Relaxed structures from a DFT study of Al substituting for Ti at the coincidence interface of C54 TiSi2(001) with Ta-terminated WC-type TaN(0001)

They can include metastable forms and reference structures, such as a clean host or a free molecule. Learned potentials proposed many of the starting structures, and made any amorphous part.

A slab (AlN57Si84Ta76Ti41), relaxed in r2SCAN with the first 59 atoms held:
259
Lattice="11.873 4.1324 0 2.3153 12.3972 0 0 0 34.83" pbc="T T F"
N 11.844 4.145 13.745
N 8.96 4.377 13.738
N 6.085 4.59 13.733
N 10.556 6.762 13.746
N 7.686 6.989 13.722
N 4.837 7.207 13.717
N 1.982 7.398 13.747
N 12.201 9.172 13.735
N 6.466 9.595 13.705
N 3.54 9.807 13.711
N 9.671 14.342 13.713
N 4.454 2.196 13.775
N 1.575 2.393 13.783
N 3.201 4.788 13.755
N 9.325 9.377 13.777
N 10.945 11.767 13.788
N 8.063 11.978 13.762
N 5.159 12.203 13.761
N 12.563 14.166 13.763
Ta 7.452 3.585 15.12
Ta 4.952 8.907 15.101
Ta 4.6 3.892 15.247
Ta 1.677 4.059 15.21
Ta 11.893 5.793 15.221
Ta 8.993 6.063 15.205
Ta 6.201 6.26 15.228
Ta 3.402 6.442 15.21
Ta 10.73 8.451 15.205
Ta 7.803 8.623 15.22
Ta 2.095 9.028 15.248
Ta 12.369 10.837 15.216
Ta 6.556 11.261 15.179
Ta 3.634 11.432 15.209
Ta 11.091 13.462 15.218
Ta 8.157 13.649 15.183
Ta 2.965 1.464 15.34
Ta 9.436 11.041 15.331
Ta 12.641 15.888 15.252
Si 10.111 5.504 17.448
Si 2.297 7.098 17.423
Si 11.968 9.564 17.449
Si 7.32 9.838 17.435
Si 5.025 10.939 17.399
Si 9.688 13.972 17.405
Si 5.088 2.686 17.46
Si 5.08 5.472 17.479
Si 7.348 7.04 17.46
Si 12.4 7.008 17.458
Ti 7.539 4.386 17.619
Ti 4.884 8.118 17.614
Si 2.646 9.87 17.597
Si 12.076 15.005 17.581
Ti 2.792 4.176 17.679
Ti 9.619 8.371 17.657
Ti 11.904 12.332 17.666
Ti 2.766 12.532 17.655
Ti 7.364 12.45 17.655
Si 2.771 1.491 17.88
Si 9.625 11.016 17.877
Ta 2.973 1.469 6.51
Ta 7.47 3.642 6.503
Ta 4.588 3.86 6.507
Ta 1.707 4.078 6.51
Ta 11.966 5.819 6.509
Ta 9.086 6.036 6.504
Ta 6.204 6.253 6.501
Ta 3.323 6.47 6.504
Ta 10.701 8.429 6.508
Ta 7.821 8.647 6.503
Ta 4.939 8.864 6.5
Ta 2.058 9.081 6.504
Ta 12.316 10.82 6.508
Ta 9.436 11.039 6.509
Ta 6.555 11.258 6.506
Ta 3.674 11.475 6.505
Ta 11.05 13.43 6.507
Ta 8.169 13.648 6.508
Ta 12.666 15.823 6.505
N 4.471 2.192 7.983
N 1.591 2.411 7.985
N 11.849 4.152 7.981
N 8.969 4.368 7.977
N 6.086 4.585 7.976
N 3.206 4.802 7.981
N 10.585 6.762 7.981
N 7.704 6.979 7.975
N 4.822 7.195 7.973
N 1.941 7.413 7.979
N 12.2 9.153 7.983
N 9.32 9.373 7.981
N 6.439 9.59 7.975
N 3.556 9.807 7.976
N 10.934 11.763 7.983
N 8.055 11.981 7.982
N 5.172 12.2 7.981
N 12.549 14.155 7.979
N 9.668 14.371 7.98
Ta 2.971 1.469 9.411
Ta 7.468 3.642 9.397
Ta 4.586 3.858 9.404
Ta 1.706 4.077 9.408
Ta 11.964 5.819 9.407
Ta 9.084 6.036 9.399
Ta 6.204 6.253 9.395
Ta 3.322 6.469 9.399
Ta 10.7 8.429 9.405
Ta 7.821 8.647 9.398
Ta 4.939 8.864 9.392
Ta 2.058 9.08 9.4
Ta 12.316 10.82 9.406
Ta 9.436 11.039 9.409
Ta 6.554 11.258 9.401
Ta 3.672 11.475 9.401
Ta 11.05 13.429 9.404
Ta 8.168 13.647 9.404
Ta 12.665 15.823 9.402
N 4.823 7.195 10.845
N 6.442 9.592 10.847
N 3.555 9.808 10.849
N 4.466 2.191 10.867
N 1.59 2.409 10.869
N 11.846 4.152 10.86
N 8.968 4.368 10.852
N 6.084 4.584 10.852
N 3.205 4.799 10.859
N 10.582 6.762 10.859
N 7.703 6.98 10.851
N 1.944 7.412 10.858
N 12.2 9.154 10.862
N 9.322 9.376 10.861
N 10.935 11.761 10.864
N 8.057 11.98 10.861
N 5.171 12.204 10.863
N 12.551 14.155 10.859
N 9.668 14.368 10.854
Ta 2.965 1.468 12.335
Ta 7.467 3.639 12.291
Ta 4.583 3.855 12.313
Ta 1.704 4.075 12.317
Ta 11.957 5.819 12.316
Ta 9.082 6.037 12.303
Ta 6.2 6.252 12.294
Ta 3.327 6.464 12.304
Ta 10.699 8.433 12.312
Ta 7.825 8.654 12.299
Ta 4.942 8.866 12.281
Ta 2.059 9.081 12.308
Ta 12.321 10.821 12.314
Ta 9.443 11.039 12.332
Ta 6.557 11.261 12.303
Ta 3.67 11.477 12.304
Ta 11.054 13.424 12.311
Ta 8.168 13.643 12.307
Ta 12.662 15.821 12.311
Ti 3.797 6.253 19.621
Ti 8.614 6.256 19.614
Si 8.68 3.508 19.704
Si 6.187 4.849 19.686
Si 10.969 4.835 19.716
Si 1.41 4.88 19.693
Si 11 7.625 19.67
Si 6.235 7.661 19.694
Si 3.726 8.99 19.708
Ti 6.155 10.378 19.699
Si 13.297 11.805 19.724
Ti 8.561 14.519 19.713
Ti 1.458 2.145 19.799
Si 3.913 3.477 19.781
Si 8.491 9.031 19.772
Ti 10.948 10.358 19.798
Si 3.849 11.776 19.794
Si 8.532 11.793 19.832
Si 6.189 13.104 19.834
Si 10.861 13.121 19.805
Ti 13.296 14.516 19.777
Si 3.793 4.883 21.835
Si 8.557 4.877 21.82
Ti 6.196 6.254 21.837
Ti 10.972 6.252 21.847
Si 3.85 7.63 21.837
Si 8.613 7.631 21.831
Si 1.453 0.721 21.893
Ti 3.86 2.122 21.919
Si 1.499 3.549 21.888
Si 6.269 3.53 21.853
Ti 1.425 6.259 21.865
Si 6.127 8.972 21.857
Si 10.902 8.954 21.89
Ti 3.799 10.358 21.881
Ti 8.544 10.378 21.916
Si 6.203 11.743 21.91
Si 10.95 11.777 21.904
Si 8.515 13.149 21.917
Si 13.268 13.123 21.891
Ti 10.929 14.536 21.885
Si 13.321 15.913 21.882
Si 0.305 1.45 23.992
Si 2.606 2.807 23.993
Si 7.365 2.79 23.973
Ti 5.018 4.189 23.982
Ti 9.771 4.185 23.991
Si 2.674 5.585 23.964
Si 7.429 5.573 23.952
Si 4.982 6.941 24.003
Si 9.733 6.923 23.976
Ti 2.638 8.319 24
Ti 7.391 8.32 23.984
Ti 12.14 8.325 24.018
Si 5.054 9.707 24.02
Si 9.803 9.709 23.994
Si 2.571 11.058 23.982
Si 12.097 11.071 24.031
Ti 4.975 12.446 24.017
Ti 9.73 12.444 24.027
Si 12.143 13.827 24.025
Si 7.314 11.057 24.051
Si 7.378 13.824 24.056
Si 2.626 1.468 26.137
Si 4.951 2.81 26.144
Ti 2.646 4.21 26.103
Ti 7.405 4.173 26.089
Si 5.103 5.577 26.125
Si 9.835 5.573 26.137
Si 2.655 6.918 26.103
Si 7.416 6.906 26.11
Ti 9.768 8.322 26.125
Si 2.635 9.72 26.135
Si 7.498 9.684 26.131
Si 4.865 11.067 26.137
Ti 2.598 12.439 26.122
Si 9.71 13.858 26.12
Si 12.088 6.927 26.155
Ti 5.016 8.319 26.217
Si 12.182 9.697 26.169
Si 9.725 11.039 26.155
Ti 12.118 12.453 26.218
Si 12.053 15.213 26.153
Ti 7.347 12.445 26.251
Ti 3.913 6.26 28.242
Si 1.596 7.418 28.249
Al 6.184 10.376 28.16
Ti 1.395 2.135 28.31
Si 3.792 3.583 28.298
Si 8.576 3.563 28.297
Si 1.471 4.812 28.309
Si 6.262 4.798 28.284
Si 10.947 4.786 28.294
Ti 8.647 6.235 28.291
Si 6.384 7.426 28.259
Si 10.968 7.717 28.303
Si 3.556 8.983 28.284
Ti 11 10.432 28.279
Si 8.827 11.789 28.301
Si 5.979 13.367 28.282
Si 10.778 13.354 28.269
Ti 8.457 14.517 28.252
Ti 13.238 14.46 28.26
Si 8.776 8.887 28.435
Si 3.584 11.875 28.433

A slab (N57Si84Ta76Ti42), relaxed in r2SCAN with the first 59 atoms held:
259
Lattice="11.873 4.1324 0 2.3153 12.3972 0 0 0 34.83" pbc="T T F"
N 11.844 4.145 13.745
N 8.96 4.377 13.738
N 6.085 4.59 13.733
N 10.556 6.762 13.746
N 7.686 6.989 13.722
N 4.837 7.207 13.717
N 1.982 7.398 13.747
N 12.201 9.172 13.735
N 6.466 9.595 13.705
N 3.54 9.807 13.711
N 9.671 14.342 13.713
N 4.454 2.196 13.775
N 1.575 2.393 13.783
N 3.201 4.788 13.755
N 9.325 9.377 13.777
N 10.945 11.767 13.788
N 8.063 11.978 13.762
N 5.159 12.203 13.761
N 12.563 14.166 13.763
Ta 7.452 3.585 15.12
Ta 4.952 8.907 15.101
Ta 4.6 3.892 15.247
Ta 1.677 4.059 15.21
Ta 11.893 5.793 15.221
Ta 8.993 6.063 15.205
Ta 6.201 6.26 15.228
Ta 3.402 6.442 15.21
Ta 10.73 8.451 15.205
Ta 7.803 8.623 15.22
Ta 2.095 9.028 15.248
Ta 12.369 10.837 15.216
Ta 6.556 11.261 15.179
Ta 3.634 11.432 15.209
Ta 11.091 13.462 15.218
Ta 8.157 13.649 15.183
Ta 2.965 1.464 15.34
Ta 9.436 11.041 15.331
Ta 12.641 15.888 15.252
Si 10.111 5.504 17.448
Si 2.297 7.098 17.423
Si 11.968 9.564 17.449
Si 7.32 9.838 17.435
Si 5.025 10.939 17.399
Si 9.688 13.972 17.405
Si 5.088 2.686 17.46
Si 5.08 5.472 17.479
Si 7.348 7.04 17.46
Si 12.4 7.008 17.458
Ti 7.539 4.386 17.619
Ti 4.884 8.118 17.614
Si 2.646 9.87 17.597
Si 12.076 15.005 17.581
Ti 2.792 4.176 17.679
Ti 9.619 8.371 17.657
Ti 11.904 12.332 17.666
Ti 2.766 12.532 17.655
Ti 7.364 12.45 17.655
Si 2.771 1.491 17.88
Si 9.625 11.016 17.877
Ta 2.973 1.469 6.51
Ta 7.47 3.642 6.503
Ta 4.588 3.86 6.507
Ta 1.707 4.078 6.51
Ta 11.966 5.819 6.509
Ta 9.086 6.036 6.504
Ta 6.204 6.253 6.501
Ta 3.323 6.47 6.504
Ta 10.701 8.429 6.508
Ta 7.821 8.647 6.503
Ta 4.939 8.864 6.5
Ta 2.058 9.081 6.504
Ta 12.316 10.82 6.508
Ta 9.436 11.039 6.509
Ta 6.555 11.258 6.506
Ta 3.674 11.475 6.505
Ta 11.05 13.43 6.507
Ta 8.169 13.648 6.508
Ta 12.666 15.823 6.506
N 4.471 2.192 7.983
N 1.591 2.411 7.985
N 11.849 4.152 7.981
N 8.969 4.368 7.977
N 6.086 4.585 7.976
N 3.206 4.802 7.981
N 10.585 6.762 7.981
N 7.704 6.979 7.975
N 4.822 7.195 7.974
N 1.941 7.413 7.979
N 12.2 9.153 7.983
N 9.32 9.373 7.981
N 6.439 9.59 7.975
N 3.556 9.807 7.976
N 10.934 11.763 7.983
N 8.055 11.981 7.982
N 5.172 12.2 7.981
N 12.549 14.155 7.979
N 9.668 14.371 7.98
Ta 2.971 1.469 9.411
Ta 7.468 3.642 9.397
Ta 4.586 3.859 9.404
Ta 1.707 4.077 9.408
Ta 11.964 5.819 9.407
Ta 9.084 6.036 9.399
Ta 6.204 6.253 9.395
Ta 3.322 6.469 9.399
Ta 10.7 8.429 9.405
Ta 7.821 8.647 9.398
Ta 4.939 8.864 9.392
Ta 2.058 9.08 9.4
Ta 12.316 10.82 9.406
Ta 9.436 11.039 9.409
Ta 6.554 11.258 9.401
Ta 3.672 11.475 9.401
Ta 11.05 13.429 9.404
Ta 8.168 13.647 9.404
Ta 12.665 15.823 9.402
N 4.823 7.195 10.845
N 6.442 9.592 10.847
N 3.555 9.808 10.849
N 4.466 2.191 10.867
N 1.59 2.409 10.869
N 11.846 4.152 10.86
N 8.968 4.368 10.852
N 6.084 4.584 10.852
N 3.205 4.799 10.859
N 10.582 6.762 10.859
N 7.703 6.98 10.851
N 1.944 7.412 10.858
N 12.2 9.154 10.862
N 9.322 9.376 10.861
N 10.935 11.761 10.864
N 8.057 11.98 10.861
N 5.171 12.204 10.863
N 12.551 14.155 10.859
N 9.668 14.368 10.854
Ta 2.965 1.468 12.334
Ta 7.467 3.639 12.291
Ta 4.583 3.855 12.313
Ta 1.704 4.075 12.317
Ta 11.957 5.819 12.316
Ta 9.082 6.037 12.303
Ta 6.2 6.252 12.294
Ta 3.327 6.464 12.304
Ta 10.699 8.433 12.312
Ta 7.825 8.654 12.299
Ta 4.942 8.866 12.281
Ta 2.059 9.081 12.308
Ta 12.321 10.821 12.314
Ta 9.443 11.039 12.332
Ta 6.557 11.261 12.303
Ta 3.67 11.477 12.304
Ta 11.054 13.424 12.311
Ta 8.168 13.643 12.307
Ta 12.662 15.821 12.311
Ti 3.796 6.252 19.621
Ti 8.614 6.255 19.615
Si 8.68 3.506 19.703
Si 6.186 4.847 19.683
Si 10.969 4.834 19.718
Si 1.409 4.879 19.693
Si 10.998 7.624 19.673
Si 6.232 7.661 19.69
Si 3.726 8.991 19.709
Ti 6.155 10.38 19.7
Si 13.297 11.806 19.724
Ti 8.561 14.519 19.712
Ti 1.457 2.142 19.802
Si 3.912 3.474 19.779
Si 8.492 9.032 19.77
Ti 10.948 10.358 19.798
Si 3.853 11.776 19.797
Si 8.533 11.794 19.831
Si 6.188 13.101 19.833
Si 10.861 13.121 19.805
Ti 13.297 14.516 19.779
Si 3.791 4.88 21.834
Si 8.556 4.875 21.817
Ti 6.194 6.252 21.829
Si 3.847 7.628 21.832
Si 8.607 7.63 21.826
Si 1.452 0.721 21.9
Ti 3.859 2.121 21.916
Si 1.501 3.547 21.89
Si 6.268 3.53 21.853
Ti 10.976 6.248 21.852
Ti 1.426 6.259 21.864
Si 6.128 8.973 21.854
Si 10.903 8.956 21.888
Ti 3.794 10.362 21.89
Ti 8.543 10.378 21.915
Si 6.201 11.742 21.913
Si 10.951 11.777 21.903
Si 13.267 13.124 21.893
Si 8.513 13.151 21.914
Ti 10.926 14.537 21.884
Si 13.323 15.909 21.889
Si 7.421 5.573 23.947
Si 0.302 1.436 24.02
Si 2.601 2.794 23.99
Si 7.359 2.788 23.974
Ti 5.015 4.185 23.983
Ti 9.76 4.185 23.988
Si 2.671 5.578 23.964
Si 4.979 6.932 23.986
Si 9.734 6.932 23.959
Ti 2.635 8.317 23.995
Ti 7.393 8.321 23.979
Ti 12.138 8.32 24.017
Si 5.041 9.698 24
Si 9.804 9.712 23.988
Si 2.566 11.07 24.008
Si 7.333 11.064 24.048
Si 12.101 11.072 24.033
Ti 4.976 12.445 24.02
Ti 9.736 12.45 24.021
Si 12.143 13.832 24.022
Si 7.376 13.825 24.052
Si 2.63 1.466 26.131
Ti 2.641 4.189 26.102
Ti 7.383 4.181 26.092
Si 5.079 5.573 26.128
Si 9.78 5.602 26.102
Si 2.655 6.907 26.107
Si 7.373 6.901 26.097
Ti 9.779 8.322 26.102
Si 2.632 9.706 26.128
Si 7.446 9.675 26.149
Si 4.975 11.049 26.138
Si 9.769 11.04 26.134
Si 9.707 13.86 26.128
Si 12.032 15.218 26.142
Si 4.954 2.82 26.15
Si 12.081 6.929 26.159
Ti 5.017 8.322 26.176
Si 12.202 9.696 26.162
Ti 2.583 12.438 26.198
Ti 7.35 12.441 26.242
Ti 12.125 12.461 26.225
Si 10.772 4.894 28.227
Si 1.645 7.504 28.247
Si 6.369 7.62 28.219
Ti 6.24 10.378 28.233
Ti 13.245 14.518 28.22
Ti 1.377 2.108 28.28
Si 8.534 3.537 28.3
Si 3.766 3.571 28.314
Si 1.531 4.803 28.322
Si 6.224 4.805 28.27
Ti 8.569 6.247 28.28
Ti 3.911 6.268 28.261
Si 10.912 7.701 28.297
Si 8.629 8.955 28.309
Si 3.657 9.07 28.279
Ti 11.03 10.402 28.268
Si 8.759 11.639 28.273
Si 3.96 11.675 28.285
Si 5.957 13.263 28.27
Si 10.726 13.27 28.271
Ti 8.443 14.499 28.255
